Relaxed surfaces of Te23Bi16 (R3m)

Miller indices refer to the conventional cell with roughly a = 8.8 Å, c = 62.4 Å. A slab's termination, or an adsorbate's site, needn't be the most stable one. Unless it was free, the lattice is the bulk crystal's, which may come from another functional.

A (12-38) slab (64 Bi and 92 Te atoms), relaxed in r2SCAN+rVV10 with the first 62 atoms held:
156
Lattice="23.141 0 0 6.6117 22.2132 0 0 0 24.6859" pbc="T T F"
Te 5.786 8.626 10.326
Te 17.355 8.627 10.325
Te 20.647 19.788 10.342
Te 9.096 19.783 10.358
Bi 3.292 10.684 10.586
Bi 14.876 10.68 10.568
Bi 6.608 21.861 10.6
Bi 18.182 21.916 10.616
Te 9.059 1.453 10.742
Te 12.395 12.475 10.717
Te 23.968 12.474 10.718
Te 20.672 1.44 10.777
Te 18.164 4.308 11.307
Bi 15.655 6.09 11.282
Te 9.918 15.415 11.285
Te 21.492 15.423 11.284
Bi 4.276 6.033 11.437
Bi 7.441 17.201 11.431
Bi 19.008 17.202 11.428
Te 24.794 8.006 11.622
Te 13.224 8.135 11.669
Te 16.539 19.299 11.678
Te 28.1 19.274 11.681
Bi 10.737 10.205 11.898
Bi 22.335 10.197 11.92
Bi 14.048 21.372 11.935
Bi 25.626 21.37 11.941
Te 16.529 0.924 12.079
Te 4.98 0.968 12.068
Te 8.266 11.983 12.06
Te 19.835 11.963 12.054
Te 2.47 3.832 12.607
Te 14.077 3.821 12.637
Te 5.787 14.928 12.637
Te 17.35 14.93 12.631
Bi 11.57 5.5 12.737
Bi 14.876 16.722 12.78
Bi 26.445 16.708 12.777
Bi 23.045 5.512 12.859
Te 9.09 7.643 13.013
Te 20.662 7.642 13.014
Te 12.382 18.804 13.031
Te 23.972 18.799 13.047
Bi 6.612 9.696 13.257
Bi 18.169 9.701 13.275
Bi 9.918 20.932 13.304
Bi 21.484 20.877 13.289
Te 0.794 0.469 13.43
Te 4.131 11.491 13.405
Te 15.703 11.49 13.407
Te 12.408 0.456 13.465
Te 9.899 3.324 13.996
Bi 7.39 5.106 13.971
Te 13.227 14.439 13.972
Te 24.794 14.431 13.974
Bi 19.152 5.049 14.126
Bi 10.743 16.218 14.117
Bi 22.317 16.217 14.12
Te 16.529 7.022 14.311
Te 4.959 7.151 14.357
Te 8.274 18.315 14.367
Te 19.835 18.29 14.37
Te 22.407 17.043 7.249
Te 10.838 17.078 7.234
Te 18.829 5.938 7.281
Te 7.508 5.815 7.548
Bi 5.107 7.443 7.494
Te 14.122 9.522 7.697
Te 25.666 9.73 7.67
Bi 8.399 18.719 7.682
Bi 19.964 18.701 7.69
Te 17.465 20.89 7.708
Te 28.972 20.851 7.677
Te 9.069 13.431 7.995
Bi 8.023 0.704 8.092
Bi 19.619 0.705 8.117
Te 17.241 2.468 8.082
Bi 11.363 11.632 8.077
Bi 22.956 11.625 8.067
Te 20.619 13.509 8.089
Te 5.715 2.491 8.173
Bi 16.262 7.025 8.157
Te 3.358 5.428 8.553
Te 6.653 16.548 8.608
Te 18.211 16.544 8.622
Bi 24.158 7.476 8.801
Te 13.265 20.459 8.835
Bi 12.333 7.542 8.935
Te 9.888 9.206 8.872
Te 21.481 9.277 8.892
Bi 15.848 18.718 8.872
Bi 27.406 18.683 8.853
Te 24.823 20.487 8.855
Bi 18.904 11.506 9.239
Bi 4.028 0.425 9.29
Bi 15.565 0.458 9.3
Bi 7.294 11.502 9.276
Te 1.533 1.897 9.37
Te 4.832 12.992 9.376
Te 16.386 12.967 9.373
Te 13.109 2.014 9.5
Bi 19.89 6.282 9.947
Te 22.391 4.763 9.967
Te 25.689 15.931 9.956
Te 14.133 15.976 9.951
Bi 11.602 17.493 9.963
Bi 23.189 17.486 9.965
Te 10.539 4.873 10.076
Bi 7.718 6.121 10.415
Bi 14.012 9.399 14.726
Bi 25.593 9.405 14.689
Bi 28.886 20.59 14.729
Te 26.419 22.195 14.742
Te 11.479 10.947 14.759
Te 23.075 10.941 14.78
Bi 17.32 20.594 14.765
Te 14.8 22.108 14.765
Te 5.893 2.805 15.176
Te 17.512 2.869 15.316
Bi 15.151 4.532 15.283
Te 9.215 13.937 15.326
Te 20.778 13.933 15.32
Bi 3.379 4.268 15.372
Bi 6.725 15.417 15.431
Bi 18.274 15.396 15.431
Te 23.922 6.488 15.812
Bi 21.399 8.259 15.82
Bi 9.824 8.453 15.812
Bi 13.068 19.393 15.846
Bi 24.683 19.413 15.848
Bi 22.338 4.056 15.928
Te 15.668 17.634 15.866
Te 27.238 17.622 15.866
Te 12.377 6.519 15.968
Te 18.922 10.295 16.093
Te 7.39 10.368 16.148
Te 10.693 21.551 16.124
Te 22.272 21.563 16.088
Te 1.508 2.298 16.458
Bi 10.57 4.383 16.629
Bi 14.241 15.218 16.631
Bi 25.831 15.195 16.632
Te 5.037 13.428 16.69
Te 16.568 13.398 16.655
Te 8.157 6 16.844
Te 19.857 6.007 17.02
Te 11.494 17.213 17.037
Te 23.078 17.269 17.033
Bi 8.941 19.384 17.05
Bi 20.526 19.402 17.015
Bi 17.249 8.087 17.05
Bi 5.612 8.351 17.231
Te 14.817 9.709 17.465
Te 3.156 9.864 17.453
Te 6.496 20.985 17.475
Te 18.144 21.141 17.452

A (12-32) slab (64 Bi and 92 Te atoms), relaxed in r2SCAN+rVV10 with the first 54 atoms held:
156
Lattice="23.141 0 0 -9.9176 20.9471 0 0 0 25.6809" pbc="T T F"
Bi 0.779 8.116 10.857
Bi 12.54 8.1 11.022
Bi -4.133 18.632 10.997
Bi 7.441 18.632 11
Te 3.288 6.4 11.339
Te -1.649 16.876 11.314
Te 9.918 16.869 11.318
Te 17.323 3.496 11.525
Te 0.827 13.881 11.525
Te 12.395 13.881 11.523
Te 5.796 3.492 11.562
Bi 14.876 12.109 11.84
Bi 8.261 1.714 11.852
Bi 19.835 1.772 11.853
Bi 3.292 12.117 11.857
Te 5.786 10.061 12.133
Te 17.355 10.061 12.132
Te 12.382 20.592 12.135
Te 0.831 20.591 12.151
Bi -3.306 7.92 12.415
Bi -8.265 18.515 12.426
Bi 3.304 18.501 12.427
Bi 8.169 7.963 12.53
Te -0.799 6.271 12.749
Te 10.735 6.274 12.718
Te -5.791 16.745 12.743
Te 5.787 16.745 12.749
Te 13.245 3.367 12.932
Te -3.306 13.73 12.947
Te 8.266 13.751 12.948
Te 1.653 3.328 12.953
Bi 10.737 11.99 13.247
Bi 4.138 1.584 13.274
Bi 15.701 1.585 13.267
Bi -0.806 11.988 13.271
Te 1.653 9.794 13.545
Te 13.224 9.931 13.557
Te -3.306 20.438 13.561
Te 8.274 20.463 13.552
Bi 15.655 7.855 13.708
Bi 10.743 18.371 13.848
Bi 4.276 7.84 13.873
Bi -0.824 18.371 13.851
Te 18.164 6.139 14.19
Te 1.653 16.608 14.169
Te 13.227 16.615 14.165
Te 9.059 3.235 14.376
Te 20.672 3.231 14.413
Te 4.131 13.62 14.374
Te 15.703 13.62 14.376
Bi -0.004 1.454 14.703
Bi 11.57 1.511 14.704
Bi 6.612 11.848 14.691
Bi -4.972 11.856 14.708
Te 18.088 3.889 7.187
Te 6.544 3.966 7.243
Te 1.623 14.285 7.207
Te 13.12 14.362 7.225
Bi 8.892 2.183 7.744
Bi 20.451 2.173 7.741
Bi 3.964 12.531 7.728
Bi 15.463 12.767 7.724
Te -0.019 0.091 7.816
Te 11.572 0.127 7.823
Te 18.002 10.166 7.834
Te 6.69 10.456 7.846
Bi 9.188 8.316 8.374
Bi -2.793 8.56 8.382
Bi -7.345 18.917 8.361
Bi 4.234 18.928 8.371
Te 2.388 3.838 8.549
Te 11.772 6.881 8.506
Te -4.853 17.371 8.475
Te 6.726 17.387 8.471
Te -2.528 14.212 8.564
Te 9.039 14.236 8.56
Te 14.024 3.966 8.711
Bi 16.411 2.33 8.929
Bi 4.868 2.372 8.937
Bi -0.05 12.696 8.927
Te 7.431 0.038 9.038
Te 14.104 10.505 8.99
Bi 11.448 12.687 8.958
Te 19.013 0.074 9.141
Te 2.503 10.387 9.068
Bi 11.652 19.224 9.62
Bi 0.094 19.252 9.615
Bi 5.053 8.603 9.656
Bi 16.391 8.579 9.818
Te 18.885 6.55 9.888
Te 2.473 17.128 9.909
Te 14.035 17.128 9.918
Te 7.446 6.572 9.988
Te 4.957 14.021 10.048
Te -1.665 3.675 10.058
Te 9.883 3.652 10.094
Te -6.642 14.109 10.132
Bi 0.861 1.932 10.16
Bi 12.433 1.98 10.178
Bi 7.491 12.312 10.15
Bi -4.083 12.432 10.276
Te -1.736 10.147 10.611
Te -6.665 20.691 10.605
Te 4.906 20.691 10.631
Te 9.988 10.071 10.678
Te -2.429 9.754 15
Te 9.187 9.84 15.092
Te -7.382 20.327 15.074
Te 4.183 20.34 15.054
Bi 11.576 7.599 15.443
Te 14.134 5.937 15.533
Te 2.505 5.972 15.518
Bi -4.984 18.12 15.534
Bi 6.598 18.117 15.526
Bi -0.204 7.423 15.599
Te -2.43 16.421 15.6
Te 9.156 16.413 15.601
Te 4.982 2.963 15.755
Te 16.548 2.952 15.783
Te 0.066 13.33 15.77
Te 11.646 13.334 15.855
Bi 7.352 0.84 16.083
Bi 18.927 0.848 16.091
Bi 7.455 7.2 16.138
Bi 2.449 11.301 16.107
Bi 13.916 11.323 16.093
Te 5.061 9.512 16.639
Te 0.014 20.032 16.624
Te 11.58 20.033 16.632
Bi 18.906 7.35 16.79
Bi 2.593 17.738 16.768
Bi 14.162 17.749 16.778
Te 9.871 5.818 16.993
Te 16.745 9.426 16.965
Te -6.532 16.203 17.119
Te 5.046 16.202 17.11
Te 0.719 2.704 17.226
Te 12.302 2.725 17.237
Te -4.159 13.087 17.189
Te 7.397 13.132 17.221
Bi 3.215 1.177 17.311
Bi 14.782 1.157 17.317
Bi -1.669 11.508 17.303
Bi 9.839 11.592 17.406
Te 0.822 9.333 17.675
Bi 3.597 7.317 17.875
Te 12.538 9.393 17.883
Bi -1.43 17.882 17.946
Te -4.122 19.967 17.876
Te 7.444 19.973 17.867
Bi 15.034 7.309 17.982
Bi 10.14 17.886 17.956
Te 6.002 5.622 18.073
Te 17.46 5.526 18.445
Te 0.91 16.116 18.444
Te 12.493 16.168 18.503

A (0 1 -1 11) slab (48 Bi and 69 Te atoms), relaxed in r2SCAN+rVV10 with the first 55 atoms held:
117
Lattice="8.7465 0 0 4.3732 34.735 0 0 0 28.836" pbc="T T F"
Bi 2.169 8.881 11.832
Bi 6.578 8.881 11.832
Te 4.373 16.748 11.779
Te 8.746 16.748 11.788
Te 6.584 34.109 11.793
Te 10.909 34.109 11.793
Bi 4.373 26.304 11.878
Bi 8.746 26.333 11.928
Bi 8.746 1.362 12.315
Bi 4.373 1.511 12.27
Te 4.373 10.923 12.431
Te 8.746 10.934 12.448
Bi 6.557 18.794 12.402
Bi 10.936 18.794 12.402
Te 6.531 28.369 12.508
Te 10.962 28.369 12.508
Te 2.187 3.637 13.241
Te 6.559 3.637 13.241
Te 4.373 21.027 13.296
Te 8.746 21.025 13.269
Te 8.746 31.114 14.042
Bi 4.373 5.855 14.092
Bi 8.746 5.877 14.088
Te 2.182 13.727 14.057
Te 6.565 13.727 14.057
Bi 6.565 23.268 14.158
Bi 10.928 23.268 14.158
Te 2.185 7.907 14.721
Te 6.561 7.907 14.721
Bi 4.373 15.769 14.674
Bi 8.746 15.775 14.687
Bi 6.434 33.042 14.675
Bi 11.059 33.042 14.675
Te 4.373 25.305 14.763
Te 8.746 25.301 14.812
Te 4.373 0.526 15.406
Te 8.746 0.608 15.516
Te 6.547 18.017 15.557
Te 10.946 18.017 15.557
Te 4.373 10.692 16.337
Te 8.746 10.692 16.328
Te 6.536 28.052 16.342
Te 10.957 28.052 16.342
Bi 2.204 2.824 16.381
Bi 6.542 2.824 16.381
Bi 8.746 20.247 16.427
Bi 4.373 20.277 16.476
Bi 4.373 30.189 16.818
Bi 8.746 30.041 16.864
Te 4.373 4.877 16.997
Te 8.746 4.866 16.98
Bi 2.184 12.737 16.951
Bi 6.562 12.737 16.951
Te 6.588 22.312 17.057
Te 10.905 22.312 17.057
Te 2.203 5.385 7.338
Te 6.544 5.385 7.338
Te 4.373 22.866 7.328
Te 8.746 22.868 7.312
Bi 4.373 7.466 8.103
Bi 8.746 7.519 8.154
Bi 6.56 24.959 8.194
Bi 10.933 24.959 8.194
Te 2.182 9.667 8.705
Te 6.565 9.667 8.705
Te 4.373 27.116 8.767
Te 8.746 27.106 8.841
Te 8.746 2.306 9.455
Te 6.557 19.649 9.472
Te 10.936 19.649 9.472
Bi 4.373 12.108 9.718
Bi 8.746 12.094 9.715
Bi 6.542 29.562 9.798
Bi 10.951 29.562 9.798
Bi 2.327 4.2 10.023
Bi 6.419 4.2 10.023
Bi 4.373 21.691 10.025
Bi 8.746 21.685 10.005
Te 2.183 14.026 10.186
Te 6.563 14.026 10.186
Te 8.746 31.461 10.259
Te 4.373 31.438 10.449
Te 8.746 6.514 10.904
Te 4.373 6.592 10.921
Te 6.565 23.998 10.968
Te 10.928 23.998 10.968
Te 4.373 15.04 17.881
Te 8.746 15.044 17.887
Te 6.54 32.268 17.905
Te 10.953 32.268 17.905
Bi 8.746 34.616 18.513
Te 2.187 7.567 18.588
Te 6.559 7.567 18.588
Te 4.373 24.979 18.565
Bi 4.373 34.593 18.707
Bi 2.187 17.346 18.829
Bi 6.559 17.346 18.829
Bi 8.746 9.492 19.048
Bi 4.373 9.488 19.056
Bi 6.409 27.029 19.1
Bi 11.084 27.029 19.1
Te 2.215 1.866 19.284
Te 6.531 1.866 19.284
Te 4.373 19.386 19.389
Te 8.746 19.387 19.36
Te 2.185 11.921 20.072
Te 6.561 11.921 20.072
Te 8.746 29.215 20.083
Te 4.373 28.878 20.181
Bi 4.373 14.076 20.657
Bi 8.746 14.075 20.661
Bi 6.649 31.477 20.807
Bi 10.844 31.477 20.807
Te 2.187 16.174 21.527
Te 6.559 16.174 21.527
Te 8.746 33.445 21.493
Te 4.373 33.492 21.5

A (12-38) slab (64 Bi and 92 Te atoms), relaxed in r2SCAN+rVV10 with the first 63 atoms held:
156
Lattice="23.141 0 0 6.6117 22.2132 0 0 0 24.7087" pbc="T T F"
Te 23.141 5.054 10.259
Te 11.571 5.183 10.305
Te 14.886 16.347 10.315
Te 26.447 16.322 10.318
Bi 9.084 7.253 10.534
Bi 20.682 7.245 10.556
Bi 12.395 18.42 10.571
Bi 23.973 18.418 10.578
Te 6.613 9.031 10.697
Te 18.182 9.012 10.691
Te 9.939 20.229 10.705
Te 21.488 20.185 10.715
Te 0.817 0.88 11.244
Te 12.424 0.869 11.273
Te 4.134 11.976 11.273
Te 15.698 11.978 11.267
Bi 9.918 2.548 11.374
Bi 13.223 13.77 11.416
Bi 24.792 13.756 11.413
Bi 21.393 2.56 11.496
Te 7.437 4.691 11.65
Te 19.009 4.691 11.651
Te 22.319 15.847 11.683
Te 10.729 15.853 11.667
Bi 4.959 6.744 11.894
Bi 16.516 6.749 11.912
Bi 19.831 17.925 11.925
Bi 8.265 17.98 11.941
Te 14.05 8.538 12.044
Te 25.619 8.539 12.042
Te 17.366 19.718 12.102
Te 28.894 19.73 12.067
Te 8.246 0.372 12.632
Bi 5.737 2.154 12.607
Te 11.574 11.487 12.609
Te 23.141 11.479 12.61
Bi 17.499 2.097 12.762
Bi 9.09 13.266 12.753
Bi 20.664 13.265 12.756
Te 14.876 4.07 12.947
Te 3.306 4.199 12.994
Te 18.182 15.338 13.006
Te 6.621 15.363 13.003
Bi 12.417 6.261 13.245
Bi 23.961 6.269 13.223
Bi 15.709 17.434 13.266
Bi 27.271 17.436 13.26
Te 9.918 8.028 13.379
Te 21.489 8.047 13.385
Te 13.223 19.201 13.404
Te 24.815 19.245 13.393
Te 22.305 22.109 13.932
Te 7.433 10.994 13.956
Te 19.01 10.992 13.962
Te 10.771 22.098 13.962
Bi 1.653 1.564 14.063
Bi 4.959 12.786 14.105
Bi 16.527 12.772 14.102
Bi 13.128 1.576 14.184
Te 10.744 3.707 14.339
Te 22.314 3.707 14.338
Te 14.055 14.863 14.372
Te 25.606 14.869 14.356
Te 5.045 13.606 7.211
Te 16.606 13.595 7.21
Te 1.83 2.425 7.278
Bi 22.427 3.972 7.628
Te 8.241 5.923 7.597
Te 23.211 17.386 7.643
Bi 10.58 4.174 7.704
Te 19.954 6.175 7.651
Bi 14.171 15.253 7.664
Bi 25.741 15.256 7.655
Te 11.649 17.402 7.659
Bi 17.175 8.231 8.038
Bi 5.528 8.365 8.04
Te 3.213 10.068 8.037
Te 14.853 10.053 8.035
Te 6.54 21.218 8.046
Te 18.142 21.197 7.985
Bi 8.873 19.433 8.065
Bi 20.468 19.38 8.068
Te 9.028 1.886 8.547
Te 12.422 13.097 8.62
Te 23.985 13.097 8.609
Te 20.646 1.865 8.684
Te 15.734 5.82 8.836
Te 4.188 5.861 8.754
Bi 18.311 4.019 8.861
Bi 10.037 15.248 8.859
Bi 21.609 15.235 8.873
Te 7.463 17.02 8.868
Te 19.003 17.002 8.869
Bi 6.516 3.856 9.01
Bi 13.156 8.032 9.24
Bi 24.661 8.009 9.267
Te 10.621 9.482 9.283
Te 22.203 9.524 9.342
Bi 27.961 19.224 9.273
Bi 16.404 19.29 9.286
Te 13.905 20.747 9.393
Te 25.531 20.763 9.577
Bi 14.008 2.902 9.887
Te 8.343 12.503 9.926
Te 19.917 12.504 9.921
Bi 5.823 14.036 9.933
Bi 17.393 14.03 9.93
Te 16.562 1.431 9.989
Bi 2.573 2.927 9.997
Bi 8.241 5.964 14.742
Bi 19.811 5.974 14.74
Te 5.709 7.502 14.696
Te 17.271 7.511 14.724
Bi 11.524 17.157 14.746
Bi 23.106 17.206 14.748
Bi 20.615 0.906 14.842
Te 9.012 18.705 14.771
Te 20.554 18.697 14.757
Bi 9.529 0.832 15.224
Te 6.554 21.645 15.222
Te 3.44 10.481 15.269
Te 15.001 10.472 15.277
Bi 12.51 11.945 15.406
Bi 24.077 11.945 15.405
Te 6.652 3.007 15.637
Te 18.224 3.046 15.845
Bi 4.057 4.735 15.824
Bi 15.589 4.821 15.786
Te 9.902 14.164 15.834
Te 21.482 14.171 15.82
Bi 7.316 15.948 15.817
Bi 18.885 15.935 15.815
Te 24.785 6.919 16.01
Te 13.212 6.903 16.075
Te 16.534 18.075 16.063
Te 28.09 18.075 16.067
Te 25.762 21.122 16.35
Te 14.317 21.129 16.535
Bi 5.334 0.617 16.588
Bi 16.776 0.616 16.557
Te 10.806 9.934 16.605
Te 22.378 9.933 16.613
Bi 8.481 11.749 16.606
Bi 20.06 11.756 16.608
Te 2.427 2.605 17.001
Te 13.947 2.638 17.004
Bi 23.059 4.764 16.993
Te 5.717 13.79 17.018
Te 17.285 13.775 17.018
Bi 14.756 15.94 17.021
Bi 26.319 15.936 17.011
Bi 11.486 4.794 17.099
Te 9.022 6.461 17.439
Te 20.596 6.406 17.456
Te 12.337 17.618 17.452
Te 23.915 17.647 17.457

A (0001) slab (16 Bi and 23 Te atoms), relaxed in r2SCAN+rVV10 with the first 15 atoms held:
39
Lattice="8.7465 0 0 -4.3732 7.5747 0 0 0 32.3633" pbc="T T F"
Bi 4.373 0.006 13.047
Bi 2.192 3.784 13.047
Bi 6.554 3.784 13.047
Bi 0 0 13.105
Te 2.215 1.279 14.792
Te 6.531 1.279 14.792
Te 0 5.05 14.754
Te 4.373 5.017 14.792
Te 0 2.553 17.667
Te -2.163 6.298 17.667
Te 2.163 6.298 17.667
Bi 0 0 19.278
Bi 4.373 0.146 19.331
Bi 2.313 3.714 19.331
Bi 6.434 3.714 19.331
Te 0 0 7.236
Te -2.179 3.792 7.244
Te 2.179 3.792 7.244
Te 0 7.566 7.244
Bi 2.185 1.261 8.953
Bi 6.561 1.261 8.953
Bi 0 5.05 8.973
Bi 4.373 5.052 8.953
Te 0 2.509 11.018
Te 4.373 2.525 10.998
Te -2.2 6.32 11.018
Te 2.2 6.32 11.018
Te 0 5.05 21.23
Te 2.186 1.262 21.383
Te 6.561 1.262 21.383
Te 4.373 5.051 21.383
Bi 0 2.547 23.42
Bi 4.373 2.525 23.392
Bi -2.167 6.301 23.42
Bi 2.167 6.301 23.42
Te 0 0 25.097
Te 4.373 0.008 25.13
Te 2.193 3.783 25.13
Te 6.553 3.783 25.13
